Relaxed structures from a DFT study of a vacancy of In next to interstitial H in InP (F-43m)

They can include metastable forms and reference structures, such as a clean host or a free molecule. Learned potentials proposed many of the starting structures, and made any amorphous part.

A periodic cell (HIn127P128, charge -1, net moment 1 μB), relaxed in HSE06:
256
Lattice="-11.8042 11.8042 11.8042 11.8042 -11.8042 11.8042 11.8042 11.8042 -11.8042" pbc="T T T"
In 11.805 8.857 -8.854
In 8.855 11.807 -8.854
P 13.279 7.378 -7.377
P 10.326 10.327 -7.377
P 7.376 13.28 -7.378
In 5.902 5.902 -5.899
In 11.801 5.904 -5.901
In 8.851 8.853 -5.901
In 5.902 11.803 -5.901
P 7.377 4.428 -4.422
P 13.275 4.427 -4.424
P 4.428 7.376 -4.423
P 10.324 7.375 -4.424
P 16.226 7.378 -4.426
P 7.374 10.325 -4.424
P 13.273 10.324 -4.427
P 4.425 13.277 -4.426
P 10.322 13.274 -4.427
P 7.377 16.229 -4.426
In 17.705 2.951 -2.953
In 5.899 2.957 -2.939
In 11.796 2.956 -2.943
In 2.956 5.9 -2.939
In 8.848 5.905 -2.939
In 14.748 5.905 -2.947
In 5.904 8.849 -2.939
In 11.8 8.852 -2.948
In 2.956 11.797 -2.944
In 8.85 11.801 -2.948
In 5.903 14.751 -2.949
P 1.479 1.48 -1.472
P 7.379 1.485 -1.464
P 4.428 4.429 -1.463
P 10.32 4.425 -1.464
P 16.229 4.428 -1.476
P 1.482 7.379 -1.466
P 7.375 7.376 -1.463
P 13.27 7.374 -1.468
P 4.425 10.322 -1.466
P 10.324 10.326 -1.472
P 1.476 13.278 -1.476
P 7.373 13.273 -1.47
P 4.427 16.232 -1.477
In 0.001 0.002 -0.001
In 5.895 0.023 0.019
In 11.798 0.006 0.003
In 17.708 0.004 -0.004
In 2.951 2.952 0.018
In 8.828 2.976 0.034
In 14.751 2.954 -0.001
In 0.018 5.896 0.015
In 5.9 5.904 0.034
In 11.781 5.91 0.019
In 2.972 8.832 0.03
In 8.852 8.853 0.018
In 14.751 8.854 -0.003
In 0.004 11.8 0.002
In 5.908 11.786 0.015
In 11.802 11.803 -0.001
In 2.954 14.754 -0.001
In 8.853 14.753 -0.002
In 0.008 17.707 0.001
P 1.476 -1.474 1.475
P 7.376 -1.472 1.475
P 19.181 -1.473 1.474
P -1.476 1.477 1.474
P 4.437 1.501 1.501
P 10.324 1.48 1.478
P 16.229 1.476 1.473
P 1.493 4.437 1.495
P 7.366 4.438 1.516
P 13.276 4.428 1.475
P 4.432 7.372 1.511
P 10.303 7.367 1.501
P 1.477 10.327 1.476
P 7.367 10.311 1.495
P 13.278 10.328 1.475
P 4.428 13.28 1.473
P 1.479 16.23 1.477
P -1.474 19.182 1.474
In 17.705 -2.95 2.948
In 11.802 -2.947 2.949
In 2.95 0.016 2.946
In 14.751 0.002 2.949
In 0.013 2.951 2.946
In 11.788 8.854 2.946
In 8.853 11.791 2.946
In 5.899 -2.944 2.953
In 8.837 0.015 2.954
In 11.789 2.967 2.954
In 17.706 2.952 2.95
In 5.81 3.062 3.04
In 3.045 5.817 3.029
In -2.946 5.9 2.953
In 14.748 5.905 2.953
In 8.743 5.995 3.041
In 0.009 8.842 2.951
In 5.986 8.758 3.029
In -2.95 11.803 2.95
In 2.962 11.796 2.951
In 0.001 14.754 2.95
In 5.904 14.75 2.953
In 2.953 17.708 2.953
P 7.377 -4.425 4.426
P 13.279 -4.425 4.424
P 19.18 -4.427 4.425
P 4.426 -1.468 4.426
P 10.325 -1.47 4.422
P 16.229 -1.475 4.424
P 1.473 1.475 4.429
P 7.352 1.492 4.408
P 13.274 1.479 4.422
P -1.47 4.426 4.426
P 16.229 4.427 4.426
P 10.312 4.452 4.408
P -4.426 7.377 4.428
P 1.482 7.356 4.401
P 13.272 7.378 4.426
P -1.473 10.327 4.423
P 4.448 10.322 4.401
P 10.329 10.331 4.429
P -4.427 13.281 4.425
P 1.477 13.278 4.423
P 7.378 13.274 4.426
P -1.477 16.231 4.425
P 4.427 16.231 4.428
P 4.57 4.595 4.618
P 7.209 7.234 4.618
In 3.012 3.018 5.793
In 8.786 8.792 5.793
In 2.938 8.867 5.84
In 5.902 -5.901 5.904
In 11.805 -5.902 5.903
In 14.759 -2.954 5.904
In 2.952 -2.945 5.899
In 8.856 -2.949 5.901
In 0.003 0.004 5.898
In 5.906 0.014 5.902
In 11.81 -0.006 5.902
In 8.878 2.926 5.856
In 14.753 2.949 5.901
In -2.947 2.954 5.899
In -5.903 5.902 5.904
In 0.012 5.908 5.901
In 11.789 5.898 5.902
In -2.951 8.857 5.902
In 14.749 8.852 5.899
In -5.904 11.807 5.904
In -0.004 11.808 5.9
In 5.896 11.792 5.901
In 11.8 11.801 5.898
In -2.954 14.758 5.904
In 2.947 14.755 5.902
In 8.85 14.751 5.899
H 6.668 5.138 6.63
P 4.396 1.48 7.349
P 1.473 4.395 7.349
P 10.324 7.408 7.349
P 7.408 10.331 7.349
P 7.38 -7.377 7.378
P 13.283 -7.374 7.38
P 10.331 -4.425 7.379
P 7.376 -1.477 7.374
P 13.284 -1.48 7.379
P 10.334 1.469 7.374
P 13.28 4.428 7.374
P -7.378 7.382 7.378
P -1.478 7.378 7.375
P -4.427 10.333 7.38
P 1.476 10.328 7.37
P -7.376 13.284 7.38
P -1.478 13.282 7.38
P 4.426 13.282 7.375
P 7.473 4.332 7.473
P 4.334 7.471 7.454
In 2.949 0.005 8.839
In 8.854 -0.005 8.849
In 0.001 2.949 8.841
In 11.809 2.95 8.849
In 2.925 5.856 8.837
In -0.001 8.854 8.846
In 5.949 8.879 8.837
In 11.799 8.855 8.839
In 2.95 11.805 8.846
In 8.855 11.803 8.84
In 11.807 -8.851 8.856
In 8.857 -5.903 8.856
In 11.811 -2.956 8.86
In 5.901 -2.95 8.852
In 5.861 2.908 8.858
In -2.951 5.903 8.852
In 8.897 5.943 8.859
In 14.753 5.904 8.851
In -5.905 8.86 8.857
In -8.852 11.808 8.856
In -2.956 11.812 8.861
P 10.335 -7.373 10.334
P 7.376 -4.427 10.327
P 4.422 -1.474 10.324
P 10.33 -1.477 10.329
P 1.472 1.473 10.325
P 7.375 1.467 10.33
P -1.476 4.423 10.324
P 4.421 4.42 10.328
P 10.338 4.429 10.33
P -4.428 7.379 10.328
P 1.476 7.373 10.32
P 7.384 7.382 10.328
P 13.278 7.382 10.324
P -7.374 10.339 10.336
P -1.474 10.33 10.327
P 4.431 10.328 10.32
P 10.331 10.332 10.325
P 1.474 13.278 10.327
P 7.381 13.281 10.324
In 8.855 -8.853 11.802
In 5.901 -5.901 11.805
In 8.855 -2.954 11.804
In 5.901 -0.008 11.805
In 2.945 2.945 11.804
In 8.852 2.952 11.798
In -5.903 5.903 11.805
In -0.004 5.9 11.8
In 5.902 5.902 11.794
In -8.855 8.857 11.801
In -2.954 8.858 11.803
In 2.953 8.851 11.793
In 8.859 8.86 11.804
P 7.378 -7.377 13.279
P 4.424 -4.426 13.279
P 10.328 -4.428 13.278
P 7.378 -1.479 13.281
P -1.477 1.476 13.279
P 4.426 1.473 13.279
P 10.328 1.476 13.276
P -4.427 4.426 13.279
P 1.473 4.427 13.278
P 7.376 4.428 13.275
P -7.378 7.38 13.279
P -1.477 7.379 13.277
P 4.427 7.377 13.274
P 1.477 10.327 13.272
In 5.9 -2.953 14.757
In 2.947 -0.001 14.755
In -0.003 2.949 14.754
In 5.901 2.951 14.753
In -2.953 5.902 14.755
In 2.95 5.903 14.752
In 8.852 5.903 14.752
P 4.426 -1.475 16.231
P 1.477 1.478 16.231
P -1.476 4.428 16.231
P 4.427 4.428 16.229
In 2.951 2.953 17.707
P 1.48 -1.469 19.181
P -1.47 1.482 19.181

A periodic cell (HIn127P128, charge -2), relaxed in HSE06:
256
Lattice="-11.8042 11.8042 11.8042 11.8042 -11.8042 11.8042 11.8042 11.8042 -11.8042" pbc="T T T"
P 13.281 7.379 -7.377
P 10.33 10.328 -7.376
P 7.379 13.279 -7.379
In 5.901 5.903 -5.901
In 11.803 5.903 -5.902
In 8.854 8.852 -5.903
In 5.902 11.805 -5.901
P 7.376 4.428 -4.423
P 13.278 4.425 -4.425
P 4.425 7.379 -4.424
P 10.328 7.377 -4.424
P 7.376 10.326 -4.426
P 10.329 13.277 -4.428
In 11.809 8.858 -2.951
In 8.856 11.803 -2.951
In 5.902 14.754 -2.952
In 5.899 2.953 -2.94
In 11.798 2.955 -2.943
In 2.955 5.898 -2.941
In 8.85 5.905 -2.94
In 14.752 5.906 -2.949
In 5.905 8.849 -2.941
In 2.951 11.799 -2.947
P 1.477 1.475 -1.475
P 7.379 1.481 -1.466
P 4.428 4.428 -1.465
P 10.322 4.425 -1.466
P 16.229 4.425 -1.475
P 1.48 7.38 -1.471
P 7.376 7.375 -1.465
P 13.274 7.374 -1.47
P 4.424 10.324 -1.471
P 10.329 10.327 -1.475
P 7.376 13.278 -1.476
P 4.425 16.232 -1.478
In 5.894 0.018 0.018
In 11.795 0.008 0.008
In 17.705 0.002 0.002
In 2.952 2.947 0.016
In 20.659 2.947 -0.003
In 8.829 2.974 0.034
In 14.746 2.955 0.005
In 0.012 5.896 0.007
In 5.903 5.9 0.036
In 11.785 5.91 0.018
In 2.973 8.831 0.026
In 8.857 8.852 0.016
In 0.005 11.799 0.002
In 5.908 11.792 0.007
In 2.95 14.752 -0.002
In 2.946 20.657 -0.006
P 1.477 -1.475 1.474
P 7.379 -1.466 1.481
P -1.474 1.475 1.474
P 4.439 1.496 1.496
P 10.323 1.481 1.48
P 16.228 1.478 1.478
P 1.484 4.434 1.481
P 7.37 4.434 1.512
P 13.269 4.425 1.481
P 4.431 7.372 1.505
P 10.307 7.364 1.496
P 16.227 7.377 1.475
P 1.479 10.324 1.475
P 7.37 10.32 1.481
P 13.278 10.327 1.475
P -1.475 13.279 1.474
P 4.427 13.279 1.472
P 1.475 16.232 1.473
P -1.473 19.181 1.475
In 2.952 0.016 2.946
In 20.659 -0.003 2.946
In 0.019 2.947 2.947
In 11.787 8.852 2.946
In -2.947 11.801 2.948
In 8.857 11.785 2.947
In 0.003 14.751 2.948
In 2.951 17.706 2.949
In 0.001 20.658 2.948
In 5.899 -2.94 2.953
In 11.798 -2.943 2.955
In 8.829 0.034 2.974
In 14.746 0.006 2.955
In 5.823 3.045 3.045
In 11.769 2.974 2.974
In 17.705 2.954 2.953
In 3.046 5.802 3.015
In -2.943 5.898 2.953
In 14.743 5.905 2.953
In 8.758 5.981 3.046
In 0.015 8.837 2.953
In 6.002 8.758 3.015
In 2.966 11.789 2.953
In 5.906 14.746 2.953
P 7.376 -4.423 4.427
P 13.278 -4.425 4.425
P 4.428 -1.465 4.427
P 10.322 -1.466 4.424
P 16.229 -1.474 4.425
P 1.484 1.481 4.433
P 7.37 1.513 4.433
P 13.269 1.481 4.424
P -1.464 4.426 4.426
P 10.291 4.434 4.433
P 16.227 4.428 4.427
P -4.425 7.376 4.426
P 1.491 7.351 4.399
P 13.269 7.375 4.427
P -1.471 10.324 4.423
P 4.452 10.313 4.399
P 10.322 10.32 4.433
P -4.426 13.279 4.424
P 1.48 13.275 4.423
P 7.377 13.268 4.426
P -1.476 16.23 4.424
P 4.428 16.229 4.426
P -4.427 19.18 4.424
P 4.578 4.591 4.591
P 7.212 7.226 4.591
In 3.046 3.015 5.801
In 8.788 8.758 5.801
In 2.936 8.868 5.849
In 5.901 -5.9 5.903
In 11.803 -5.902 5.903
In 2.955 -2.94 5.898
In 8.85 -2.94 5.905
In 14.752 -2.948 5.905
In 0.012 0.007 5.895
In 5.903 0.037 5.9
In 11.786 0.018 5.91
In -2.943 2.953 5.898
In 14.743 2.953 5.905
In -5.904 5.903 5.903
In 0.025 5.904 5.903
In 11.767 5.9 5.9
In 14.744 8.849 5.898
In -2.947 8.853 5.902
In -5.904 11.805 5.902
In -0.002 11.806 5.902
In 5.9 11.779 5.904
In 11.796 11.792 5.895
In 8.85 14.746 5.898
In -2.954 14.758 5.903
In 2.95 14.751 5.902
In 8.758 3.045 5.98
H 5.156 6.651 6.648
P 7.212 4.591 7.226
P 13.281 -7.376 7.378
P 4.425 -4.424 7.378
P 10.328 -4.424 7.377
P 1.48 -1.471 7.38
P 7.376 -1.465 7.375
P 13.274 -1.47 7.374
P 4.431 1.505 7.372
P 10.307 1.497 7.364
P 16.227 1.475 7.377
P -4.425 4.426 7.376
P 1.491 4.4 7.351
P 13.269 4.428 7.375
P -1.473 7.375 7.374
P 10.298 7.372 7.372
P -4.426 10.33 7.379
P 1.475 10.329 7.37
P 7.404 10.313 7.351
P 13.275 10.324 7.38
P -7.377 13.279 7.38
P -1.478 13.282 7.379
P 4.429 13.277 7.374
P 4.336 7.468 7.467
In 5.905 -2.94 8.848
In 2.973 0.026 8.83
In 0.015 2.953 8.837
In 6.002 3.016 8.757
In 8.788 5.802 8.757
In 14.744 5.898 8.848
In 11.777 8.831 8.83
In 8.85 11.789 8.837
In 8.854 -5.902 8.852
In 11.809 -2.951 8.858
In 8.857 0.016 8.851
In 11.787 2.947 8.851
In 2.936 5.85 8.867
In -2.947 5.902 8.853
In -5.906 8.856 8.855
In 0.003 8.851 8.85
In 5.954 8.868 8.867
In -2.955 11.81 8.861
In 2.953 11.801 8.85
In 5.901 14.751 8.853
P 10.33 -7.376 10.328
P 7.376 -4.425 10.326
P 4.424 -1.471 10.323
P 10.329 -1.475 10.326
P 1.479 1.475 10.324
P 7.37 1.481 10.319
P 13.278 1.475 10.326
P -1.471 4.423 10.324
P 4.452 4.4 10.312
P 10.322 4.434 10.319
P -4.426 7.379 10.329
P 1.475 7.37 10.328
P 7.404 7.351 10.312
P 13.275 7.38 10.323
P -7.375 10.334 10.334
P -1.473 10.329 10.328
P 4.433 10.329 10.328
P 10.328 10.324 10.324
P 1.475 13.277 10.328
P 7.38 13.275 10.324
In 5.902 -5.901 11.804
In 8.856 -2.95 11.803
In 2.951 -2.946 11.799
In 0.005 0.002 11.799
In 5.908 0.007 11.791
In -2.947 2.949 11.801
In 8.857 2.947 11.784
In 2.966 2.953 11.789
In -5.904 5.902 11.804
In -0.002 5.903 11.805
In 5.9 5.904 11.779
In 11.797 5.896 11.791
In 8.85 8.837 11.789
In -2.955 8.862 11.809
In 2.953 8.851 11.801
In 11.801 11.799 11.799
P 7.379 -7.378 13.279
P 10.329 -4.428 13.276
P 7.376 -1.476 13.278
P -1.475 1.474 13.278
P 4.427 1.473 13.279
P -4.426 4.425 13.279
P 1.48 4.423 13.274
P 7.377 4.426 13.268
P -7.377 7.381 13.279
P -1.478 7.38 13.282
P 4.429 7.375 13.276
P 1.475 10.329 13.277
P 7.38 10.324 13.274
In 5.905 2.953 14.746
In 8.85 5.898 14.746
In 5.902 -2.952 14.753
In 2.95 -0.001 14.752
In 0.003 2.949 14.751
In -2.954 5.903 14.757
In 2.95 5.902 14.751
In 5.901 8.853 14.751
P 4.425 -1.478 16.232
P 1.475 1.474 16.232
P -1.476 4.425 16.23
P 4.428 4.426 16.229
In 2.951 2.95 17.706
P 4.424 -4.426 19.182
P -1.473 1.475 19.18
P -4.427 4.425 19.18
In 2.946 -0.005 20.657
In 0.001 2.948 20.658

A periodic cell (HIn127P128, charge -1, net moment 1 μB), relaxed in DD-r2SCAN (10.3% exact exchange):
256
Lattice="-11.784 11.784 11.784 11.784 -11.784 11.784 11.784 11.784 -11.784" pbc="T T T"
In 11.785 8.841 -8.839
In 8.84 11.786 -8.839
P 13.256 7.365 -7.365
P 10.308 10.309 -7.365
P 7.363 13.257 -7.366
In 5.892 5.891 -5.889
In 11.781 5.893 -5.891
In 8.836 8.837 -5.891
In 5.892 11.782 -5.892
P 7.365 4.419 -4.415
P 13.252 4.418 -4.417
P 4.42 7.363 -4.416
P 10.306 7.362 -4.417
P 16.199 7.365 -4.419
P 7.361 10.307 -4.417
P 13.25 10.305 -4.42
P 4.417 13.254 -4.419
P 10.304 13.25 -4.42
P 7.364 16.2 -4.419
In 11.776 2.95 -2.938
In 5.889 2.951 -2.934
In 2.951 5.89 -2.935
In 8.832 5.894 -2.934
In 14.722 5.894 -2.942
In 5.894 8.833 -2.935
In 11.779 8.836 -2.943
In 2.951 11.776 -2.939
In 8.835 11.78 -2.943
In 5.893 14.724 -2.944
P 1.477 1.477 -1.47
P 7.367 1.481 -1.462
P 4.421 4.421 -1.461
P 10.302 4.417 -1.462
P 16.201 4.42 -1.475
P 1.48 7.366 -1.464
P 7.362 7.362 -1.461
P 13.246 7.36 -1.465
P 4.417 10.304 -1.464
P 10.306 10.307 -1.47
P 7.36 13.249 -1.467
P 1.473 13.256 -1.474
P 4.419 16.204 -1.475
In 0.001 0.002 -0.002
In 5.885 0.023 0.02
In 11.778 0.005 0.002
In 2.946 2.947 0.019
In 14.726 2.948 -0.002
In 8.813 2.97 0.035
In 0.019 5.886 0.016
In 5.889 5.894 0.034
In 11.76 5.898 0.02
In 2.967 8.817 0.03
In 8.836 8.837 0.019
In 14.726 8.839 -0.003
In 0.004 11.779 0.001
In 5.897 11.765 0.016
In 11.782 11.782 -0.002
In 2.949 14.728 -0.001
In 8.837 14.727 -0.003
In 0.007 17.677 0
P 1.474 -1.472 1.472
P 7.364 -1.471 1.471
P 19.148 -1.471 1.471
P -1.473 1.474 1.471
P 4.431 1.499 1.5
P 10.307 1.477 1.474
P 16.202 1.471 1.468
P 1.492 4.43 1.493
P 7.353 4.43 1.514
P 13.254 4.42 1.471
P 4.424 7.359 1.51
P 10.284 7.353 1.5
P 16.2 7.365 1.472
P 1.474 10.309 1.473
P 7.354 10.291 1.493
P 13.255 10.309 1.472
P 4.42 13.257 1.47
P 1.476 16.202 1.474
P -1.471 19.149 1.471
In 5.889 -2.94 2.947
In 11.782 -2.942 2.943
In 2.945 0.015 2.941
In 8.822 0.015 2.949
In 14.726 0.001 2.943
In 0.013 2.945 2.941
In 17.675 2.946 2.944
In 11.768 2.962 2.949
In -2.941 5.889 2.948
In 14.723 5.894 2.947
In 0.009 8.826 2.945
In 11.768 8.838 2.941
In -2.944 11.783 2.944
In 2.957 11.775 2.945
In 8.838 11.77 2.941
In 0 14.728 2.944
In 5.894 14.725 2.948
In 2.948 17.677 2.947
In 5.8 3.058 3.038
In 3.041 5.808 3.026
In 8.725 5.983 3.038
In 5.975 8.742 3.026
P 7.365 -4.418 4.417
P 13.256 -4.417 4.416
P 4.418 -1.466 4.418
P 10.307 -1.468 4.413
P 16.201 -1.473 4.416
P 1.471 1.471 4.421
P 7.338 1.49 4.4
P 13.251 1.476 4.413
P -1.468 4.418 4.418
P 10.294 4.445 4.4
P 16.201 4.419 4.417
P 1.479 7.343 4.393
P -4.419 7.364 4.42
P 13.249 7.365 4.418
P -1.471 10.308 4.414
P 4.44 10.304 4.393
P 10.312 10.313 4.421
P -4.419 13.258 4.417
P 1.475 13.254 4.414
P 7.365 13.251 4.418
P -1.474 16.202 4.417
P 4.42 16.202 4.42
P 4.562 4.588 4.615
P 7.195 7.221 4.616
In 8.859 2.925 5.845
In 3.006 3.012 5.783
In 2.94 8.844 5.831
In 8.772 8.778 5.784
In 5.892 -5.892 5.894
In 11.786 -5.893 5.892
In 2.947 -2.941 5.888
In 8.841 -2.945 5.89
In 14.733 -2.949 5.893
In 0.003 0.004 5.888
In 5.895 0.014 5.892
In 11.788 -0.004 5.891
In -2.942 2.948 5.888
In 14.728 2.943 5.89
In -5.893 5.891 5.893
In 0.012 5.897 5.89
In 11.769 5.888 5.892
In -2.946 8.841 5.892
In 14.724 8.836 5.888
In -5.894 11.786 5.893
In -0.001 11.785 5.889
In 5.886 11.771 5.89
In 11.78 11.781 5.888
In -2.948 14.731 5.893
In 2.942 14.729 5.892
In 8.836 14.725 5.888
H 6.647 5.137 6.619
P 4.388 1.476 7.336
P 1.47 4.387 7.336
P 10.307 7.396 7.336
P 7.397 10.313 7.336
P 7.367 -7.365 7.365
P 13.261 -7.361 7.367
P 10.314 -4.418 7.365
P 7.363 -1.475 7.361
P 13.26 -1.476 7.366
P 10.314 1.47 7.36
P 13.258 4.42 7.361
P -7.365 7.369 7.365
P -1.475 7.364 7.361
P 4.345 7.438 7.421
P -4.419 10.315 7.367
P 1.478 10.306 7.354
P -7.362 13.261 7.367
P -1.474 13.257 7.366
P 4.419 13.259 7.361
P 7.452 4.331 7.456
In 11.788 -8.835 8.841
In 8.843 -5.894 8.84
In 11.791 -2.951 8.845
In 5.891 -2.945 8.836
In 2.943 0.004 8.824
In 8.839 -0.004 8.832
In 0.001 2.943 8.825
In 5.85 2.904 8.841
In 11.788 2.945 8.832
In 2.927 5.845 8.813
In -2.946 5.892 8.836
In 8.879 5.934 8.841
In 14.729 5.893 8.836
In -5.895 8.845 8.842
In 0.001 8.837 8.829
In 11.78 8.84 8.824
In 5.938 8.856 8.813
In -8.837 11.788 8.841
In -2.951 11.791 8.846
In 2.946 11.782 8.829
In 8.841 11.783 8.825
In 5.891 14.73 8.836
P 10.318 -7.36 10.317
P 7.364 -4.42 10.309
P 4.414 -1.472 10.305
P 10.312 -1.474 10.31
P 1.469 1.47 10.307
P 7.362 1.465 10.31
P -1.474 4.415 10.305
P 4.413 4.412 10.31
P 10.318 4.421 10.31
P -4.42 7.366 10.309
P 1.478 7.358 10.297
P 7.371 7.37 10.31
P 13.256 7.369 10.305
P -7.361 10.321 10.319
P -1.47 10.311 10.308
P 4.426 10.306 10.297
P 10.314 10.314 10.307
P 1.473 13.254 10.308
P 7.368 13.257 10.305
In 8.84 -8.838 11.781
In 5.891 -5.892 11.784
In 8.84 -2.949 11.782
In 5.891 -0.008 11.784
In 2.939 2.94 11.783
In 8.836 2.947 11.776
In -5.893 5.893 11.784
In -0.001 5.889 11.777
In 5.892 5.892 11.772
In -8.839 8.841 11.781
In -2.948 8.842 11.782
In 2.949 8.834 11.77
In 8.844 8.844 11.783
In 5.894 11.785 11.777
P 4.42 7.364 13.25
P 1.475 10.308 13.247
P 7.365 -7.365 13.256
P 10.31 -4.421 13.254
P 7.365 -1.477 13.258
P -1.475 1.473 13.255
P 4.418 1.47 13.255
P 10.31 1.474 13.252
P -4.42 4.418 13.256
P 1.471 4.419 13.255
P 7.363 4.42 13.251
P -7.366 7.367 13.256
P -1.472 7.366 13.252
In 5.891 -2.949 14.731
In 2.942 -0.002 14.729
In -0.003 2.943 14.729
In 5.891 2.946 14.726
In -2.946 5.892 14.728
In 2.945 5.892 14.726
In 8.837 5.893 14.726
In 5.891 8.838 14.726
P 4.419 -1.473 16.203
P 1.474 1.475 16.203
P -1.473 4.42 16.202
P 4.419 4.421 16.201
P 7.363 7.364 16.201
In 2.946 2.947 17.677
P 1.478 -1.467 19.148
P -1.467 1.48 19.148
